Relaxed point defects in GaAlSbAsBe2Te2 (P21)

Each is one defect in a periodic cell, named by the atoms that it adds and removes. Nearby atoms may have rearranged, and its site needn't be the most stable one. Unless it was free, the lattice is the bulk crystal's, which may come from another functional.

One interstitial H atom (Al6As6Be12Ga6HSb6Te12, charge +1), loosely relaxed in r2SCAN+rVV10:
49
Lattice="0.0105 5.7635 -8.1536 8.173 -5.7635 0.018 -8.1624 -5.7635 -8.1716" pbc="T T T"
Al -3.285 -3.073 -15.418
As -5.074 -1.438 -15.19
Be -5.083 -0.184 -13.309
Be -1.054 -5.823 -13.228
Te -3.111 -4.496 -13.174
Te 1.051 -4.497 -13.163
Te -1.076 -7.36 -11.326
Be -7.153 -2.935 -11.302
Be 1.032 -2.94 -11.276
Te -5.092 -1.61 -11.307
Te -1.067 -1.611 -11.274
Te 3.075 -1.604 -11.294
Be -3.11 -3.056 -11.168
Be -3.098 2.745 -11.126
Ga -1.134 -5.673 -9.26
Sb -7.155 -4.308 -9.33
As -3.157 -4.33 -9.296
Sb 1.053 -4.309 -9.311
As -3.14 1.438 -9.294
Sb 1.036 1.453 -9.317
Al -5.051 -5.87 -9.105
Al 3.144 -5.861 -9.088
Al 3.11 -0.115 -9.082
Ga -1.134 0.059 -9.13
Sb -1.051 -7.449 -7.346
Al -3.148 -2.973 -7.237
Al 4.989 -2.98 -7.218
Ga 1.089 -2.821 -7.193
Ga 1.086 2.921 -7.18
Ga 1.25 -8.681 -7.123
As 3.139 -7.19 -7.01
As 3.092 -1.451 -7.019
Sb -1.07 -1.421 -7.006
Sb 7.09 -1.443 -6.998
H -1.605 -6.262 -6.135
Be 3.049 -0.176 -5.154
Be 3.076 -5.933 -5.136
Te 1.041 -4.475 -5.059
Te 5.056 -4.483 -5.008
Te -3.142 -4.443 -4.988
Be -1.057 -0.049 -5.039
Te 1.032 1.294 -5.037
Be -1.048 -5.712 -4.868
Be 0.998 -2.942 -3.127
Te -1.076 -1.581 -3.125
Te 3.058 -1.605 -3.144
Be 5.045 -3.056 -3.005
As 5.001 -4.366 -1.164
Ga 7.015 -5.735 -0.964

One interstitial H atom (Al6As6Be12Ga6HSb6Te12, charge -1), loosely relaxed in r2SCAN+rVV10:
49
Lattice="0.0105 5.7635 -8.1536 8.173 -5.7635 0.018 -8.1624 -5.7635 -8.1716" pbc="T T T"
Al -3.108 -3.021 -15.413
As -5.012 -1.537 -15.134
Be -5.01 -0.244 -13.281
Be -0.959 -5.861 -13.207
Te -3.033 -4.549 -13.231
Te 1.13 -4.51 -13.222
Te -0.984 -7.417 -11.309
Be -2.974 -3.086 -11.268
Be -7.092 -3.018 -11.327
Be 1.103 -3.003 -11.289
Te -5.018 -1.682 -11.288
Te 3.165 -1.653 -11.297
Te -0.964 -1.627 -11.296
Be -3.006 2.659 -11.13
As -2.92 -4.361 -9.461
Sb 1.148 -4.362 -9.315
Sb -7.11 -4.335 -9.341
As -3.039 1.372 -9.275
Sb 1.095 1.373 -9.311
Ga -0.998 -5.788 -9.182
Al 3.227 -5.908 -9.067
Ga -1.061 -0.071 -9.07
Al 3.206 -0.144 -9.07
Al -4.902 -5.58 -8.74
H -4.73 -4.439 -7.381
Al -3.409 -3.293 -7.292
Ga 1.106 -8.598 -7.211
Al 5.043 -3.026 -7.213
Ga 1.094 -2.859 -7.189
Ga 1.151 2.856 -7.191
Sb -1.056 -7.196 -7.006
As 3.127 -7.235 -7.016
Sb -1.186 -1.622 -6.994
As 3.135 -1.501 -7.012
Sb 7.156 -1.486 -6.994
Be 3.135 -5.966 -5.153
Be 3.128 -0.264 -5.109
Be -1.011 -0.157 -5.083
Te 1.084 1.204 -5.066
Be -0.962 -5.843 -5.024
Te 1.12 -4.497 -5.037
Te 5.127 -4.522 -5
Te -3.02 -4.56 -4.936
Be 1.133 -2.971 -3.11
Te -0.993 -1.645 -3.121
Be 5.088 -3.064 -2.993
Te 3.139 -1.572 -3.024
As 5.092 -4.375 -1.14
Ga 7.092 -5.775 -0.973

One interstitial H atom (Al6As6Be12Ga6HSb6Te12, atomic moments summing to 0.5 μB), loosely relaxed in r2SCAN+rVV10:
49
Lattice="0.0105 5.7635 -8.1536 8.173 -5.7635 0.018 -8.1624 -5.7635 -8.1716" pbc="T T T"
Al -3.104 -3.034 -15.402
As -5 -1.533 -15.129
Be -5.004 -0.237 -13.279
Be -0.957 -5.868 -13.204
Te -3.033 -4.557 -13.206
Te 1.131 -4.514 -13.222
Te -0.983 -7.421 -11.305
Be -2.969 -3.068 -11.259
Be -7.089 -3.017 -11.328
Be 1.114 -3 -11.302
Te -5.016 -1.686 -11.294
Te -0.957 -1.631 -11.306
Te 3.165 -1.645 -11.29
Be -3.008 2.68 -11.134
As -2.905 -4.367 -9.456
Sb 1.147 -4.367 -9.33
Sb -7.092 -4.322 -9.33
As -3.05 1.388 -9.289
Sb 1.099 1.371 -9.304
Ga -0.982 -5.809 -9.183
Al 3.237 -5.904 -9.087
Al 3.212 -0.148 -9.065
Ga -1.079 -0.046 -9.13
Al -4.892 -5.645 -8.807
H -4.754 -4.438 -7.401
Al -3.492 -3.334 -7.28
Ga 1.112 -8.592 -7.194
Al 5.038 -3.028 -7.212
Ga 1.102 -2.908 -7.188
Ga 1.16 2.866 -7.187
Sb -1.059 -7.199 -7
As 3.132 -7.199 -7.014
Sb -1.144 -1.572 -7.024
As 3.119 -1.508 -7.012
Sb 7.152 -1.494 -6.991
Be 3.136 -5.957 -5.133
Be 3.125 -0.267 -5.113
Te 1.081 1.194 -5.064
Be -0.952 -5.841 -5.026
Te 1.121 -4.5 -5.026
Te 5.113 -4.51 -4.99
Be -1.045 -0.138 -5.043
Te -3.002 -4.555 -4.935
Be 1.115 -2.966 -3.104
Te -0.995 -1.64 -3.112
Be 5.089 -3.061 -2.982
Te 3.129 -1.582 -3.03
As 5.099 -4.375 -1.132
Ga 7.103 -5.772 -0.957
